Relaxed structures: ZnSe/In0.6875Ga0.3125P on Ge0.875Sn0.125(110)

Each layer is strained to the substrate's lattice, and an alloy is one quasirandom cell.

Bulk ZnSe, strained in its (110) plane (ZnSe), relaxed in r2SCAN+rVV10:
{"group": "Imm2", "cell": {"a": 3.935, "b": 4.074, "c": 5.761}, "sites": [["Se", "2b", 0, 0.5, 0.497], ["Zn", "2a", 0, 0, 0.253]]}

A superlattice of the two layers (10 Ga, 22 In, 32 P, 32 Se and 32 Zn atoms), relaxed in r2SCAN:
128
Lattice="8.1473 0 0 0 11.522 0 0 0 31.9563" pbc="T T T"
Zn 4.07 5.893 0.821
Zn 0 11.513 0.831
Zn 0 5.884 0.917
Se 2.039 10.048 0.945
Se 6.103 10.049 0.905
Zn 4.068 11.501 0.935
Se 2.03 4.427 1.018
Se 6.113 4.437 1.038
Se 4.072 1.441 2.929
Se 8.145 1.427 2.867
Zn 2.033 2.854 2.929
Zn 6.111 2.853 2.937
Se 4.072 7.213 2.916
Zn 2.036 8.607 2.942
Zn 6.107 8.611 2.92
Se 8.145 7.225 2.976
Se 2.034 4.32 4.9
Se 6.11 4.32 4.904
Zn 4.073 5.73 4.877
Zn 8.145 5.729 4.912
Se 2.036 10.101 4.888
Se 6.108 10.096 4.88
Zn 4.073 11.503 4.898
Zn 8.144 11.505 4.866
Se 4.072 7.206 6.849
Se 4.073 1.447 6.866
Se 8.145 1.442 6.85
Zn 2.035 2.851 6.87
Zn 6.109 2.851 6.87
Se 8.146 7.212 6.866
Zn 2.037 8.618 6.854
Zn 6.108 8.619 6.857
Se 2.035 4.326 8.835
Se 6.11 4.327 8.83
Zn 4.073 5.737 8.822
Zn 8.146 5.734 8.823
Se 2.036 10.087 8.824
Se 6.109 10.082 8.838
Zn 4.074 11.491 8.824
Zn 8.145 11.493 8.823
Se 4.074 1.445 10.786
Se 8.145 1.441 10.798
Zn 2.035 2.85 10.805
Zn 6.11 2.851 10.795
Se 4.073 7.208 10.797
Se 8.146 7.214 10.781
Zn 2.037 8.616 10.794
Zn 6.108 8.619 10.824
Zn 0.001 5.723 12.723
Zn 4.074 11.484 12.739
Se 2.034 4.318 12.772
Se 6.111 4.326 12.754
Zn 4.071 5.725 12.757
Se 2.038 10.089 12.757
Se 6.108 10.081 12.812
Zn 8.145 11.486 12.765
Se 8.145 7.256 14.642
Se 4.077 1.481 14.67
Se 8.143 1.465 14.727
Se 4.074 7.24 14.703
Zn 2.035 2.92 14.814
Zn 6.111 2.91 14.771
Zn 2.036 8.672 14.779
Zn 6.11 8.674 14.862
P 6.114 4.227 16.679
P 2.033 4.271 16.708
P 2.039 10.004 16.68
In 8.125 5.718 16.795
P 6.105 9.917 16.843
In 4.091 11.431 16.808
In 4.097 5.715 16.889
In 8.13 11.429 16.903
P 4.072 1.415 18.818
In 2.035 2.905 18.838
In 6.114 2.897 18.832
P 8.052 7.292 18.763
In 2.041 8.66 18.821
P 4.175 7.25 18.925
Ga 6.119 8.65 18.86
P 0.002 1.366 18.985
P 2.146 4.494 20.827
P 6.013 4.465 20.836
In 8.138 5.859 20.839
In 4.091 11.436 20.849
Ga 4.098 5.877 20.866
P 6.21 10.002 20.854
P 1.939 10.078 20.93
Ga 8.134 11.448 20.885
P 8.138 1.364 22.767
In 2.035 2.898 22.809
In 6.114 2.891 22.81
P 4.077 7.331 22.765
Ga 6.119 8.65 22.836
Ga 2.033 8.657 22.827
P 4.081 1.423 22.858
P 0.004 7.38 22.857
P 2.048 9.976 24.788
P 6.122 4.325 24.878
P 2.029 4.358 24.88
In 4.094 5.846 24.87
In 8.132 5.841 24.869
P 6.101 9.898 24.884
In 4.094 11.446 24.879
In 8.13 11.447 24.88
P 4.071 1.39 26.935
In 2.036 2.889 26.944
P 8.049 7.29 26.926
In 2.041 8.641 26.942
Ga 6.116 8.638 26.926
P 0.003 1.333 27.026
In 6.112 2.881 26.957
P 4.177 7.241 27.015
P 2.143 4.487 28.93
P 6.207 10.01 28.898
P 6.009 4.449 28.963
Ga 4.097 5.874 28.962
In 8.132 5.85 28.995
P 1.939 10.087 29.029
In 4.092 11.451 29
Ga 8.131 11.458 28.96
In 2.039 2.832 30.846
Ga 6.122 8.59 30.814
P 8.14 1.327 30.876
In 6.104 2.827 30.89
P 4.074 7.289 30.884
Ga 2.023 8.597 30.863
P 8.146 7.332 31.044
P 4.073 1.379 31.055
